Relaxed structures: Fm-3m LaS(100) on P63/mmc Nb4AlC3(0001)

6 cells of LaS(100) on 12 of Nb4AlC3(0001), with [01-3] along [11-20]; the film is strained by +2.9% and −3.9% in the plane and +0.4% along its normal. The learned potential PET-MAD placed the film on the substrate, for up to three pairs of terminations. DFT then relaxed up to 6 Å on each side of the interface, with the rest of the substrate held and the rest of the film rigid, and the same atoms of each slab alone.

The interface (12 Al, 36 C, 24 La, 48 Nb and 24 S atoms), relaxed in r2SCAN+rVV10:
144
Lattice="-9.4058 0 0 3.1353 -10.8609 0 0 0 34.56" pbc="T T F"
Al -4.698 -9.959 6.535
Al -1.563 -9.959 6.535
Al 1.573 -9.959 6.535
Al -6.266 -7.244 6.535
Al -3.13 -7.244 6.535
Al 0.005 -7.244 6.535
Al -7.833 -4.529 6.535
Al -4.698 -4.529 6.535
Al -1.562 -4.529 6.535
Al -6.266 -1.813 6.535
Al -3.13 -1.813 6.535
Al 0.005 -1.813 6.535
Nb -4.705 -8.145 8.743
Nb -1.57 -8.145 8.743
Nb 1.565 -8.145 8.743
Nb -6.273 -5.43 8.743
Nb -3.137 -5.43 8.743
Nb -0.002 -5.43 8.743
Nb -7.84 -2.714 8.743
Nb -4.705 -2.714 8.743
Nb -1.57 -2.714 8.743
Nb -6.273 0.001 8.743
Nb -3.137 0.001 8.743
Nb -0.002 0.001 8.743
C -6.272 -9.051 9.918
C -3.137 -9.051 9.918
C -0.002 -9.051 9.918
C -4.705 -6.336 9.918
C -1.57 -6.336 9.918
C 1.566 -6.336 9.918
C -6.272 -3.621 9.918
C -3.137 -3.621 9.918
C -0.002 -3.621 9.918
C -7.84 -0.905 9.918
C -4.705 -0.905 9.918
C -1.569 -0.905 9.918
Nb -4.705 -9.955 11.218
Nb -1.57 -9.955 11.218
Nb 1.565 -9.955 11.218
Nb -6.273 -7.24 11.218
Nb -3.138 -7.24 11.218
Nb -0.002 -7.24 11.218
Nb -7.84 -4.525 11.218
Nb -4.705 -4.525 11.218
Nb -1.57 -4.525 11.218
Nb -6.273 -1.81 11.218
Nb -3.138 -1.81 11.218
Nb -0.002 -1.81 11.218
C -3.129 -10.859 12.545
C -4.702 -8.151 12.543
C -1.563 -8.147 12.544
C -6.276 -5.425 12.548
C -3.133 -5.434 12.543
C 0.001 -5.435 12.542
C -7.837 -2.719 12.543
C -4.71 -2.71 12.549
C -1.568 -2.716 12.541
C -0.001 -0.005 12.543
C 1.562 -8.145 12.553
C -3.144 -0.001 12.557
Nb -3.115 -9.066 13.883
Nb 0.01 -9.06 13.935
Nb -6.272 -9.048 13.874
Nb -4.705 -6.328 13.878
Nb -1.557 -6.34 13.87
Nb 1.572 -6.348 13.915
Nb -6.282 -3.613 13.91
Nb -3.147 -3.62 13.873
Nb 0.023 -3.627 13.883
Nb -7.819 -0.914 13.89
Nb -4.697 -0.899 13.935
Nb -1.579 -0.906 13.877
C -3.142 -7.232 15.15
C -4.667 -9.977 15.151
C 1.527 -9.939 15.2
C 0.033 -7.259 15.224
C -6.281 -7.228 15.189
C -7.837 -4.516 15.215
C -4.692 -4.542 15.155
C -1.577 -4.521 15.154
C -3.169 -1.812 15.202
C 0.037 -1.837 15.151
C -1.555 -9.962 15.255
C -6.283 -1.801 15.257
Nb -4.712 -8.165 16.246
Nb -1.565 -2.697 16.248
Nb -9.403 -0.007 16.213
Nb -1.572 -8.087 16.334
Nb -6.229 -5.418 16.345
Nb -0.041 -5.436 16.332
Nb -4.7 -2.788 16.348
Nb -3.164 -10.817 16.429
Nb 1.629 -8.162 16.448
Nb -3.123 -5.442 16.35
Nb -7.888 -2.705 16.442
Nb -3.116 -0.045 16.441
S -1.44 -6.341 18.462
S -4.939 -4.482 18.57
La -6.265 -10.855 19.007
S -3.417 -10.011 19.118
S 2.208 -8.168 19.148
La -4.244 -7.213 19.111
La 1.543 -5.43 19.126
La -2.071 -3.613 19.107
S -8.464 -2.681 19.15
S -2.852 -0.8 19.125
La -0.582 -9.021 19.223
La -5.667 -1.778 19.233
S 3.13 -10.847 21.965
S -4.222 -7.258 22.048
La -1.359 -6.308 21.991
La -4.924 -4.531 21.977
S -2.066 -3.581 22.044
La -3.4 -9.939 22.053
S -0.545 -9.029 22.1
La 2.325 -8.125 22.058
S 1.564 -5.415 22.07
La 0.781 -2.713 22.057
S -5.748 -1.815 22.102
La -2.882 -0.897 22.055
La 3.128 -10.85 24.986
S -3.408 -9.946 24.978
La -0.53 -9.04 24.986
S 2.34 -8.136 24.978
La -4.188 -7.23 24.986
S -1.318 -6.325 24.978
La 1.56 -5.42 24.986
S -4.976 -4.515 24.978
La -2.098 -3.61 24.986
S 0.772 -2.705 24.978
La -5.755 -1.799 24.986
S -2.886 -0.895 24.978
La -3.408 -9.946 27.789
La 2.34 -8.136 27.789
La -1.318 -6.326 27.789
La -4.976 -4.516 27.789
La 0.772 -2.706 27.789
La -2.885 -0.896 27.789
S 3.125 -10.852 28.048
S -0.533 -9.041 28.048
S -4.191 -7.231 28.048
S 1.557 -5.421 28.048
S -2.101 -3.611 28.048
S -5.758 -1.801 28.048

The strained slab of Fm-3m LaS(100) alone (24 La and 24 S atoms), relaxed in r2SCAN+rVV10:
48
Lattice="-9.4058 0 0 3.1353 -10.8609 0 0 0 22.4" pbc="T T F"
S -3.399 -9.956 6.667
S 2.349 -8.146 6.667
S -1.308 -6.335 6.667
S -4.966 -4.525 6.667
S 0.782 -2.715 6.667
S -2.876 -0.905 6.667
La -0.525 -9.051 6.916
La -4.182 -7.241 6.916
La 1.566 -5.431 6.916
La -2.093 -3.62 6.916
La -5.75 -1.81 6.916
La -0.002 0 6.916
La -3.399 -9.957 9.692
La 2.349 -8.146 9.692
La -1.31 -6.337 9.692
La -4.967 -4.527 9.692
La 0.782 -2.716 9.692
La -2.877 -0.906 9.692
S -0.525 -9.052 9.751
S -4.183 -7.242 9.751
S 1.564 -5.431 9.751
S -2.092 -3.621 9.751
S -5.75 -1.811 9.751
S -0.002 -0.001 9.751
S -3.401 -9.959 12.655
La -0.523 -9.053 12.663
S 2.347 -8.149 12.655
La -4.181 -7.243 12.663
S -1.311 -6.339 12.655
La 1.567 -5.433 12.663
S -4.969 -4.529 12.655
La -2.091 -3.623 12.663
S 0.779 -2.719 12.655
La -5.748 -1.813 12.663
S -2.879 -0.908 12.655
La -0.001 -0.003 12.663
La -3.401 -9.96 15.467
La 2.347 -8.149 15.467
La -1.311 -6.339 15.467
La -4.969 -4.529 15.467
La 0.779 -2.719 15.467
La -2.878 -0.909 15.467
S -0.526 -9.055 15.726
S -4.184 -7.245 15.726
S 1.564 -5.434 15.726
S -2.094 -3.624 15.726
S -5.751 -1.814 15.726
S -0.003 -0.004 15.726

The interface (12 Al, 36 C, 24 La, 48 Nb and 24 S atoms), relaxed in r2SCAN+rVV10:
144
Lattice="-9.4058 0 0 3.1353 -10.8609 0 0 0 35.84" pbc="T T F"
Nb -4.701 -8.147 6.901
Nb -1.566 -8.147 6.901
Nb 1.569 -8.147 6.901
Nb -6.269 -5.432 6.901
Nb -3.133 -5.432 6.901
Nb 0.002 -5.432 6.901
Nb -7.836 -2.716 6.901
Nb -4.701 -2.716 6.901
Nb -1.566 -2.716 6.901
Nb -9.404 -0.001 6.901
Nb -6.269 -0.001 6.901
Nb -3.133 -0.001 6.901
C -4.702 -9.957 8.009
C -1.567 -9.957 8.009
C 1.568 -9.957 8.009
C -6.27 -7.242 8.009
C -3.134 -7.242 8.009
C 0.001 -7.242 8.009
C -7.837 -4.527 8.009
C -4.702 -4.527 8.009
C -1.567 -4.527 8.009
C -6.27 -1.812 8.009
C -3.134 -1.812 8.009
C 0.001 -1.812 8.009
Nb -6.269 -9.05 9.384
Nb -3.134 -9.05 9.384
Nb 0.002 -9.05 9.384
Nb -4.701 -6.335 9.384
Nb -1.566 -6.335 9.384
Nb 1.569 -6.335 9.384
Nb -6.269 -3.62 9.384
Nb -3.134 -3.62 9.384
Nb 0.002 -3.62 9.384
Nb -7.837 -0.904 9.384
Nb -4.701 -0.904 9.384
Nb -1.566 -0.904 9.384
C -4.702 -8.148 10.68
C -1.567 -8.148 10.68
C 1.569 -8.148 10.68
C -6.269 -5.433 10.68
C -3.134 -5.433 10.68
C 0.001 -5.433 10.68
C -7.837 -2.718 10.68
C -4.702 -2.718 10.68
C -1.567 -2.718 10.68
C -6.269 -0.003 10.68
C -3.134 -0.003 10.68
C 0.001 -0.003 10.68
Nb -4.702 -9.955 12.014
Nb -1.569 -9.969 12.019
Nb 1.562 -9.96 12.017
Nb -3.146 -7.251 12.022
Nb -6.274 -7.239 12.029
Nb -0.002 -7.245 12.019
Nb -7.835 -4.527 12.025
Nb -4.707 -4.521 12.034
Nb -1.567 -4.534 12.016
Nb -6.26 -1.816 12.027
Nb -3.137 -1.823 12.036
Nb 0.005 -1.806 12.008
C 0.007 -9.063 13.299
C -6.288 -9.029 13.312
C -3.159 -9.04 13.33
C -4.723 -6.34 13.333
C -1.569 -6.345 13.308
C 1.562 -6.335 13.316
C -6.259 -3.61 13.344
C -3.134 -3.622 13.339
C 0.003 -3.627 13.299
C -7.822 -0.88 13.302
C -4.676 -0.939 13.34
C -1.553 -0.904 13.311
Nb -6.253 -10.834 14.484
Nb -1.553 -8.161 14.489
Nb 1.536 -8.14 14.532
Nb -3.143 -5.451 14.5
Nb -6.294 -5.423 14.524
Nb -0.007 -5.429 14.521
Nb -7.856 -2.686 14.478
Nb -1.541 -2.721 14.512
Nb -6.248 -0.016 14.472
Nb -3.109 -0.019 14.498
Nb -4.722 -8.16 14.555
Nb -4.687 -2.725 14.575
Al -4.389 -10.106 16.706
Al -3.092 -7.404 16.718
Al -6.427 -1.89 16.739
Al -0.485 -9.526 16.824
Al -1.865 -4.447 16.846
Al 1.002 -4.137 16.845
Al 0.02 -1.544 16.785
Al 2.373 -9.497 16.9
Al -0.481 -6.879 16.874
Al -7.162 -6.647 16.912
Al -4.689 -5.128 16.868
Al -2.815 -1.693 16.852
La -4.589 -0.851 19.449
La 0.751 -8.165 19.621
La -6.634 -4.557 19.574
La -0.979 -2.775 19.594
La -5.238 -10.032 19.747
La -2.961 -6.205 19.67
S -2.268 -9.03 20.133
S -5.8 -7.248 20.21
S -0.081 -5.461 20.216
S -3.867 -3.52 20.212
S -7.461 -1.843 20.199
S -1.784 -0.063 20.209
S -5.114 -9.968 22.9
S 0.636 -8.155 22.902
S -3.013 -6.327 22.896
S -6.669 -4.532 22.891
S -0.925 -2.724 22.904
S -4.599 -0.896 22.894
La -2.239 -9.046 22.966
La -5.893 -7.245 23.012
La -0.133 -5.436 23.004
La -3.802 -3.607 23.007
La -7.46 -1.823 23.006
La -1.728 -0.014 23.009
La -5.11 -9.966 25.935
S -2.24 -9.062 25.927
La 0.638 -8.156 25.935
S -5.898 -7.251 25.927
La -3.02 -6.346 25.935
S -0.15 -5.441 25.927
La -6.678 -4.535 25.935
S -3.808 -3.631 25.927
La -0.93 -2.725 25.935
S -7.466 -1.821 25.927
La -4.588 -0.915 25.935
S -1.718 -0.011 25.927
La -2.24 -9.062 28.739
La -5.898 -7.252 28.739
La -0.15 -5.442 28.739
La -3.808 -3.632 28.739
La -7.466 -1.821 28.739
La -1.718 -0.011 28.739
S -5.113 -9.967 28.997
S 0.635 -8.157 28.997
S -3.023 -6.347 28.997
S -6.681 -4.537 28.997
S -0.933 -2.727 28.997
S -4.591 -0.916 28.997
